Relaxed structures from a DFT study of the aqueous half-reaction [CrO2F4]²⁻ + 3 H⁺ + 3 e⁻ ⇌ [CrF4(OH)(H2O)]²⁻

They can include metastable forms and fragments. Learned potentials proposed many of the starting structures.

A dissolved species (1 Cr, 4 F and 2 O atoms, charge -2, singlet), relaxed in B3LYP-D4 in a continuum of water:
7
pbc="F F F"
Cr -0.133 -0.157 -0.109
F -1.463 0.6 0.956
F 0.994 0.039 1.522
F 1.484 -0.57 -0.936
F 0.492 1.723 -0.302
O -0.934 0.013 -1.464
O -0.44 -1.646 0.332

A dissolved species with 12 outer waters (1 Cr, 4 F, 24 H and 14 O atoms, charge -2, singlet), relaxed in B3LYP-D4 in a continuum of water:
43
pbc="F F F"
Cr 0.314 0.355 -1.364
F -1.239 0.811 -0.468
F 0.759 -0.552 0.415
F 2.111 0.063 -1.653
F 1.025 1.954 -0.275
O 0.112 1.33 -2.575
O -0.2 -1.03 -1.889
O -0.899 -2.257 1.501
H -0.264 -1.63 1.067
H -1.776 -1.877 1.277
O -3.109 0.664 -3.133
H -2.894 1.599 -2.906
H -3.866 0.727 -3.733
O 0.279 -1.461 3.977
H 0.997 -0.922 3.583
H -0.221 -1.78 3.196
O -0.633 3.97 -0.668
H 0.009 3.226 -0.533
H -0.092 4.722 -0.95
O -3.095 -0.964 0.316
H -3.874 -0.523 0.686
H -2.499 -0.246 0.01
O 2.232 0.03 2.495
H 1.672 -0.211 1.713
H 2.034 0.988 2.605
O 4.058 0.285 0.315
H 3.362 0.232 -0.372
H 3.56 0.214 1.159
O 5.734 -1.886 0.102
H 5.14 -1.098 0.179
H 6.63 -1.525 0.175
O -0.833 -4.287 -0.352
H -1.045 -5.127 0.082
H -0.821 -3.617 0.378
O -3.044 -3.04 -1.602
H -3.149 -2.292 -0.978
H -2.289 -3.545 -1.228
O -2.517 3.317 -2.545
H -3.314 3.788 -2.259
H -1.832 3.541 -1.865
O 1.518 2.699 2.211
H 0.668 2.92 2.621
H 1.294 2.432 1.284

A dissolved species with 12 outer waters (1 Cr, 4 F, 24 H and 14 O atoms, charge -2, singlet), relaxed in B3LYP-D4 in a continuum of water:
43
pbc="F F F"
Cr 0.921 0.033 -0.035
F -0.597 0.096 1.021
F 1.775 -0.521 1.65
F 2.681 0.201 -0.609
F 1.318 1.849 0.868
O 0.304 0.868 -1.222
O 0.756 -1.461 -0.488
O 1.459 -3.062 2.301
H 1.587 -2.105 2.085
H 1.806 -3.533 1.507
O -0.213 5.342 -0.892
H -0.91 6.003 -1.017
H -0.417 4.628 -1.55
O -3.604 -1.791 -1.289
H -2.854 -2.383 -1.02
H -4.398 -2.215 -0.932
O -0.64 3.6 1.31
H 0.066 2.931 1.147
H -0.522 4.255 0.59
O -3.061 0.601 -0.025
H -2.161 0.466 0.339
H -3.278 -0.25 -0.477
O 2.437 -4.269 -0.011
H 1.678 -4.397 -0.6
H 2.946 -3.522 -0.414
O 3.891 -2.186 -1.076
H 4.777 -2.145 -0.687
H 3.487 -1.312 -0.88
O -1.223 -3.39 2.143
H -0.236 -3.295 2.245
H -1.437 -4.245 2.544
O -3.331 2.719 -1.679
H -3.631 3.451 -1.12
H -3.227 1.948 -1.059
O 3.738 2.381 1.745
H 3.668 3.262 2.14
H 2.824 2.176 1.421
O -0.792 3.242 -2.548
H -1.724 3.059 -2.267
H -0.287 2.501 -2.166
O -1.467 -3.337 -0.582
H -0.69 -2.801 -0.817
H -1.419 -3.393 0.407
